Relaxed structures: Ca(OH)2 on MoSTe

In the stack, the two sheets are strained by up to about 3% to share a cell.

The stack (Ca12H24Mo13O24S13Te13), relaxed in r2SCAN+rVV10:
99
Lattice="12.2513 0 0 -6.1256 10.6099 0 0 0 24.1965" pbc="T T F"
S 7.067 0.274 7.016
S 3.771 1.087 7.017
S 0.471 1.9 7.017
S 9.423 2.719 7.016
S 6.126 3.536 7.017
S 2.83 4.352 7.013
S -0.472 5.169 7.012
S 8.479 5.984 7.015
S 5.184 6.802 7.016
S 1.883 7.621 7.013
S -1.415 8.433 7.015
S -4.714 9.252 7.019
S 4.244 10.067 7.018
Mo 8.952 0.815 8.473
Mo 5.654 1.634 8.474
Mo 2.357 2.447 8.47
Mo -0.943 3.26 8.468
Mo 8.01 4.078 8.473
Mo 4.716 4.898 8.47
Mo 1.415 5.714 8.463
Mo -1.888 6.528 8.467
Mo 7.068 7.346 8.472
Mo 3.771 8.164 8.469
Mo 0.468 8.981 8.468
Mo -2.83 9.795 8.472
Mo -6.126 10.609 8.475
Te 7.064 0.272 10.347
Te 3.768 1.089 10.348
Te 0.476 1.904 10.344
Te 9.428 2.716 10.346
Te 2.83 4.358 10.335
Te -0.469 5.166 10.328
Te 8.482 5.982 10.344
Te 5.183 6.806 10.346
Te 1.881 7.62 10.332
Te -1.419 8.43 10.338
Te 4.24 10.066 10.35
Te 6.127 3.538 10.351
Te -4.713 9.249 10.352
H 2.352 0.171 12.968
H 8.474 0.169 12.97
H -0.708 1.937 12.972
H 5.414 1.94 12.968
H 2.354 3.711 12.978
H 8.48 3.704 12.971
H -0.709 5.473 12.984
H 5.416 5.478 12.97
H -3.773 7.24 12.971
H 2.349 7.245 12.981
H -0.715 9.01 12.977
H 5.414 9.013 12.968
O 2.351 0.17 13.93
O 8.484 0.171 13.932
O -0.716 1.938 13.935
O 5.417 1.936 13.931
O 2.348 3.699 13.941
O 8.474 3.712 13.933
O -0.715 5.481 13.946
O 5.415 5.469 13.933
O -3.772 7.25 13.934
O 2.36 7.237 13.944
O -0.702 9.017 13.939
O 5.419 9.009 13.931
Ca 0.31 0.17 15.096
Ca 6.438 0.171 15.097
Ca 3.373 1.937 15.096
Ca 9.497 1.94 15.096
Ca 0.308 3.706 15.099
Ca 6.435 3.706 15.096
Ca -2.754 5.477 15.098
Ca 3.373 5.473 15.099
Ca 0.311 7.244 15.1
Ca 6.436 7.243 15.096
Ca -2.752 9.013 15.097
Ca 3.374 9.011 15.097
O 4.394 0.171 16.25
O 10.52 0.171 16.25
O 1.33 1.936 16.25
O 7.456 1.937 16.25
O -1.734 3.707 16.25
O 4.394 3.707 16.25
O 7.456 5.476 16.25
O -4.795 9.013 16.249
O 1.331 9.014 16.25
O 1.331 5.475 16.251
O -1.733 7.242 16.25
O 4.394 7.241 16.25
H 4.394 0.17 17.212
H 10.519 0.17 17.212
H 1.33 1.937 17.212
H 7.456 1.938 17.212
H -1.733 3.707 17.212
H 4.394 3.706 17.212
H 1.331 5.475 17.213
H 7.456 5.475 17.212
H -1.733 7.243 17.213
H 4.394 7.243 17.212
H -4.795 9.012 17.212
H 1.331 9.012 17.212
